Relaxed surfaces of RhBO3 (R-3c)

Miller indices refer to the conventional cell with roughly a = 4.7 Å, c = 14.4 Å. A slab's termination, or an adsorbate's site, needn't be the most stable one. Unless it was free, the lattice is the bulk crystal's, which may come from another functional.

A (10-14) slab (8 B, 24 O and 8 Rh atoms), relaxed in r2SCAN+rVV10:
40
Lattice="4.6465 0 0 0 7.1852 0 0 0 23.9497" pbc="T T F"
O 0.704 2.651 7.191
O 3.943 6.243 7.191
O 1.366 0.001 7.875
B 0.029 3.546 7.928
O 3.281 3.594 7.875
B 4.618 7.138 7.928
Rh 2.291 1.799 8.016
Rh 2.355 5.391 8.016
O 3.956 0.844 8.773
O 0.69 4.437 8.773
O 1.637 2.08 9.852
O 3.009 5.672 9.852
Rh 4.646 1.17 10.621
B 2.33 2.986 10.63
O 3.696 2.972 10.62
Rh 0.001 4.763 10.621
O 0.95 6.565 10.62
B 2.316 6.578 10.63
O 3.009 0.267 11.418
O 1.638 3.86 11.418
O 0.686 1.496 12.531
O 3.961 5.089 12.531
Rh 2.322 0.593 13.328
O 3.273 2.384 13.33
B 4.639 2.37 13.319
Rh 2.324 4.186 13.328
B 0.007 5.963 13.319
O 1.373 5.976 13.33
O 0.686 3.277 14.097
O 3.961 6.869 14.097
O 1.633 0.919 15.177
O 3.014 4.512 15.177
Rh 0.032 3.557 15.934
Rh 4.615 7.15 15.934
B 2.294 1.81 16.021
B 2.352 5.403 16.021
O 3.689 1.762 16.075
O 0.957 5.355 16.075
O 1.62 2.705 16.759
O 3.027 6.298 16.759
